Relaxed structures from a DFT study of B2H6 adsorbed on Si(100)-(2×1), with one OH and one H on each dimer, and every OH on the same side of the row

They can include metastable forms and reference structures, such as a clean host or a free molecule. Learned potentials proposed many of the starting structures, and made any amorphous part.

A slab (B2H30O4Si56), relaxed in r2SCAN+rVV10 with the first 32 atoms held:
92
Lattice="10.8715 0 0 0 10.8715 0 0 0 32" pbc="T T F"
H 0.806 0.806 5.006
H 6.239 0.804 5
H 1.912 1.912 5.006
H 7.35 1.914 5
H 3.524 3.524 5.006
H 8.957 3.522 5
H 4.63 4.63 5.006
H 10.068 4.632 5
H 0.804 6.239 5
H 6.242 6.242 5.006
H 7.348 7.348 5.006
H 1.914 7.35 5
H 3.522 8.957 5
H 8.959 8.959 5.006
H 4.632 10.068 5
H 10.066 10.066 5.006
Si 0 0 5.928
Si 5.436 0 5.928
Si 2.718 2.718 5.928
Si 8.154 2.718 5.928
Si 0 5.436 5.928
Si 5.436 5.436 5.928
Si 2.718 8.154 5.928
Si 8.154 8.154 5.928
Si 4.077 1.359 7.287
Si 9.513 1.359 7.287
Si 1.359 4.077 7.287
Si 6.795 4.077 7.287
Si 4.077 6.795 7.287
Si 9.513 6.795 7.287
Si 1.359 9.513 7.287
Si 6.795 9.513 7.287
Si 8.13 0.022 8.644
Si 5.451 2.693 8.644
Si 10.851 2.743 8.645
Si 8.183 5.417 8.643
Si 2.694 5.457 8.644
Si 0.018 8.126 8.643
Si 5.415 8.178 8.643
Si 2.742 10.858 8.645
Si 1.366 1.372 9.928
Si 4.064 4.068 9.926
Si 6.804 6.801 9.917
Si 9.505 9.502 9.919
Si 6.79 1.357 10.078
Si 9.52 4.083 10.082
Si 1.353 6.788 10.081
Si 4.081 9.52 10.076
Si 5.464 5.409 11.211
Si 0.022 10.845 11.213
Si 2.708 2.728 11.281
Si 8.152 8.152 11.262
Si 5.438 0 11.489
Si 8.158 2.716 11.461
Si 0.008 5.43 11.502
Si 2.721 8.153 11.457
Si 9.59 1.264 12.661
Si 4.01 1.428 12.741
Si 6.735 4.136 12.724
Si 4.159 6.705 12.653
Si 9.448 6.864 12.74
Si 1.3 9.573 12.72
Si 1.418 4.013 12.804
Si 6.858 9.444 12.761
Si 2.214 0.494 13.942
Si 0.461 2.166 13.949
Si 4.941 3.224 13.945
Si 7.648 5.935 13.938
Si 5.908 7.617 13.927
Si 10.374 8.665 13.936
Si 8.671 10.386 13.944
Si 3.256 4.965 13.954
H 2.569 0.117 15.344
H 5.317 2.868 15.347
H 7.988 5.571 15.347
H 10.751 8.313 15.337
O 10.688 2.402 15.465
O 2.912 5.514 15.492
O 5.283 7.903 15.452
O 8.231 10.856 15.477
H 10.794 5.456 15.758
H 3.522 6.199 15.795
H 8.793 0.666 15.863
H 0.24 3.056 16.035
H 5.816 8.443 16.044
B 0.313 5.325 16.874
H 1.105 6.324 17.175
H 0.798 4.305 17.259
H 10.204 5.653 17.693
H 10.549 7.646 17.741
B 0.161 6.606 18.048
H 0.56 6.397 19.148

A slab (B2H30O4Si56), relaxed in r2SCAN+rVV10 with the first 32 atoms held:
92
Lattice="10.8715 0 0 0 10.8715 0 0 0 32" pbc="T T F"
H 0.806 0.806 5.006
H 6.239 0.804 5
H 1.912 1.912 5.006
H 7.35 1.914 5
H 3.524 3.524 5.006
H 8.957 3.522 5
H 4.63 4.63 5.006
H 10.068 4.632 5
H 0.804 6.239 5
H 6.242 6.242 5.006
H 7.348 7.348 5.006
H 1.914 7.35 5
H 3.522 8.957 5
H 8.959 8.959 5.006
H 4.632 10.068 5
H 10.066 10.066 5.006
Si 0 0 5.928
Si 5.436 0 5.928
Si 2.718 2.718 5.928
Si 8.154 2.718 5.928
Si 0 5.436 5.928
Si 5.436 5.436 5.928
Si 2.718 8.154 5.928
Si 8.154 8.154 5.928
Si 4.077 1.359 7.287
Si 9.513 1.359 7.287
Si 1.359 4.077 7.287
Si 6.795 4.077 7.287
Si 4.077 6.795 7.287
Si 9.513 6.795 7.287
Si 1.359 9.513 7.287
Si 6.795 9.513 7.287
Si 8.13 0.021 8.643
Si 5.45 2.693 8.644
Si 10.85 2.744 8.645
Si 8.183 5.418 8.643
Si 2.693 5.457 8.644
Si 0.018 8.125 8.643
Si 5.415 8.178 8.643
Si 2.742 10.859 8.645
Si 1.367 1.374 9.927
Si 4.062 4.067 9.925
Si 6.806 6.802 9.918
Si 9.504 9.501 9.919
Si 6.79 1.357 10.076
Si 9.521 4.085 10.083
Si 1.351 6.785 10.082
Si 4.081 9.521 10.075
Si 5.463 5.408 11.207
Si 0.023 10.845 11.208
Si 2.705 2.731 11.286
Si 8.152 8.152 11.268
Si 5.439 0 11.488
Si 8.157 2.718 11.459
Si 0.007 5.429 11.509
Si 2.719 8.152 11.452
Si 4.157 6.704 12.645
Si 9.589 1.264 12.654
Si 4.013 1.429 12.739
Si 6.734 4.137 12.721
Si 9.447 6.864 12.749
Si 1.299 9.571 12.713
Si 1.415 4.011 12.818
Si 6.856 9.446 12.765
Si 2.22 0.487 13.935
Si 0.463 2.149 13.948
Si 4.942 3.225 13.945
Si 7.641 5.936 13.939
Si 5.901 7.616 13.922
Si 10.377 8.669 13.939
Si 8.672 10.389 13.943
Si 3.259 4.968 13.957
H 2.57 0.112 15.339
H 5.321 2.867 15.345
H 10.764 8.336 15.341
H 7.962 5.57 15.351
O 5.266 7.894 15.446
O 8.247 0.003 15.474
O 10.677 2.341 15.469
O 2.932 5.529 15.494
H 10.647 5.232 15.636
H 8.82 0.688 15.841
H 3.526 6.237 15.772
H 0.349 2.771 16.141
H 5.803 8.414 16.051
B 10.743 5.579 16.77
H 1.138 5.476 17.119
H 10.293 6.61 17.152
H 1.144 3.508 17.588
H 10.293 4.616 17.56
B 0.679 4.556 17.925
H 0.773 4.905 19.056

A slab (B2H30O4Si56), relaxed in r2SCAN+rVV10 with the first 32 atoms held:
92
Lattice="10.8715 0 0 0 10.8715 0 0 0 32" pbc="T T F"
H 0.806 0.806 5.006
H 6.239 0.804 5
H 1.912 1.912 5.006
H 7.35 1.914 5
H 3.524 3.524 5.006
H 8.957 3.522 5
H 4.63 4.63 5.006
H 10.068 4.632 5
H 0.804 6.239 5
H 6.242 6.242 5.006
H 7.348 7.348 5.006
H 1.914 7.35 5
H 3.522 8.957 5
H 8.959 8.959 5.006
H 4.632 10.068 5
H 10.066 10.066 5.006
Si 0 0 5.928
Si 5.436 0 5.928
Si 2.718 2.718 5.928
Si 8.154 2.718 5.928
Si 0 5.436 5.928
Si 5.436 5.436 5.928
Si 2.718 8.154 5.928
Si 8.154 8.154 5.928
Si 4.077 1.359 7.287
Si 9.513 1.359 7.287
Si 1.359 4.077 7.287
Si 6.795 4.077 7.287
Si 4.077 6.795 7.287
Si 9.513 6.795 7.287
Si 1.359 9.513 7.287
Si 6.795 9.513 7.287
Si 8.132 0.024 8.643
Si 5.46 2.704 8.644
Si 10.848 2.739 8.643
Si 8.168 5.411 8.644
Si 2.697 5.461 8.645
Si 0.03 8.135 8.642
Si 5.412 8.175 8.645
Si 2.736 10.843 8.643
Si 1.351 1.348 9.918
Si 4.085 4.09 9.927
Si 6.78 6.785 9.928
Si 9.523 9.519 9.917
Si 6.798 1.366 10.076
Si 9.507 4.075 10.077
Si 1.369 6.803 10.082
Si 4.071 9.505 10.082
Si 2.742 2.689 11.21
Si 8.183 8.126 11.209
Si 10.869 -0.001 11.263
Si 5.421 5.448 11.285
Si 5.437 0 11.457
Si 8.155 2.717 11.488
Si 0.005 5.435 11.457
Si 2.726 8.148 11.505
Si 6.88 9.425 12.649
Si 4.015 1.418 12.722
Si 1.436 3.982 12.652
Si 6.727 4.146 12.74
Si 9.457 6.854 12.723
Si 1.293 9.584 12.742
Si 9.575 1.292 12.762
Si 4.134 6.731 12.815
Si 2.216 0.514 13.941
Si 0.516 2.238 13.941
Si 4.933 3.211 13.942
Si 7.663 5.939 13.942
Si 5.983 7.683 13.95
Si 10.368 8.653 13.94
Si 8.626 10.335 13.927
Si 3.174 4.876 13.95
H 2.587 0.167 15.344
H 5.288 2.836 15.345
H 8.036 5.584 15.345
H 10.712 8.286 15.348
O 7.991 10.621 15.448
O 0.085 2.724 15.47
O 2.488 5.074 15.456
O 5.659 8.228 15.494
H 0.649 3.417 15.836
H 6.217 8.967 15.77
H 2.693 7.933 15.944
H 8.519 0.285 16.047
H 2.982 5.534 16.144
B 3.14 8.281 16.991
H 4.255 7.623 17.244
H 3.3 9.427 17.255
H 3.382 5.92 17.947
H 2.425 7.719 17.964
B 3.539 7.08 18.189
H 3.974 7.408 19.244

A slab (B2H30O4Si56), relaxed in r2SCAN+rVV10 with the first 32 atoms held:
92
Lattice="10.8715 0 0 0 10.8715 0 0 0 32" pbc="T T F"
H 0.806 0.806 5.006
H 6.239 0.804 5
H 1.912 1.912 5.006
H 7.35 1.914 5
H 3.524 3.524 5.006
H 8.957 3.522 5
H 4.63 4.63 5.006
H 10.068 4.632 5
H 0.804 6.239 5
H 6.242 6.242 5.006
H 7.348 7.348 5.006
H 1.914 7.35 5
H 3.522 8.957 5
H 8.959 8.959 5.006
H 4.632 10.068 5
H 10.066 10.066 5.006
Si 0 0 5.928
Si 5.436 0 5.928
Si 2.718 2.718 5.928
Si 8.154 2.718 5.928
Si 0 5.436 5.928
Si 5.436 5.436 5.928
Si 2.718 8.154 5.928
Si 8.154 8.154 5.928
Si 4.077 1.359 7.287
Si 9.513 1.359 7.287
Si 1.359 4.077 7.287
Si 6.795 4.077 7.287
Si 4.077 6.795 7.287
Si 9.513 6.795 7.287
Si 1.359 9.513 7.287
Si 6.795 9.513 7.287
Si 8.13 0.022 8.644
Si 5.452 2.693 8.644
Si 10.85 2.742 8.645
Si 8.182 5.417 8.642
Si 2.694 5.458 8.644
Si 0.018 8.127 8.643
Si 5.414 8.178 8.643
Si 2.742 10.857 8.644
Si 1.364 1.368 9.928
Si 4.065 4.068 9.924
Si 6.804 6.801 9.917
Si 9.505 9.505 9.92
Si 6.791 1.357 10.079
Si 9.518 4.082 10.081
Si 1.354 6.79 10.08
Si 4.081 9.521 10.078
Si 5.462 5.41 11.211
Si 0.021 10.846 11.22
Si 2.71 2.724 11.274
Si 8.152 8.154 11.26
Si 5.439 0 11.49
Si 8.157 2.716 11.464
Si 0.006 5.431 11.496
Si 2.719 8.155 11.459
Si 9.59 1.267 12.672
Si 4.01 1.429 12.741
Si 6.734 4.137 12.724
Si 4.16 6.709 12.654
Si 9.446 6.864 12.737
Si 1.298 9.572 12.727
Si 1.418 4.01 12.789
Si 6.86 9.444 12.76
Si 2.216 0.496 13.944
Si 4.938 3.227 13.945
Si 3.249 4.964 13.939
Si 7.648 5.936 13.937
Si 5.91 7.619 13.928
Si 10.373 8.658 13.944
Si 8.67 10.384 13.95
Si 0.467 2.171 13.952
H 2.573 0.124 15.348
H 5.31 2.873 15.349
H 7.991 5.573 15.344
H 10.746 8.293 15.345
O 10.694 2.426 15.466
O 2.858 5.503 15.469
O 5.288 7.912 15.451
O 8.224 10.852 15.481
H 3.448 6.187 15.809
H 8.775 0.672 15.865
H 5.832 8.433 16.049
H 0.364 2.891 16.115
H 0.919 5.442 16.86
H 9.843 4.843 16.977
H 1.529 3.552 17.41
B 10.686 5.433 17.572
B 1.358 4.661 17.819
H 10.503 6.528 17.996
H 2.222 5.21 18.42
H 0.257 4.678 18.549
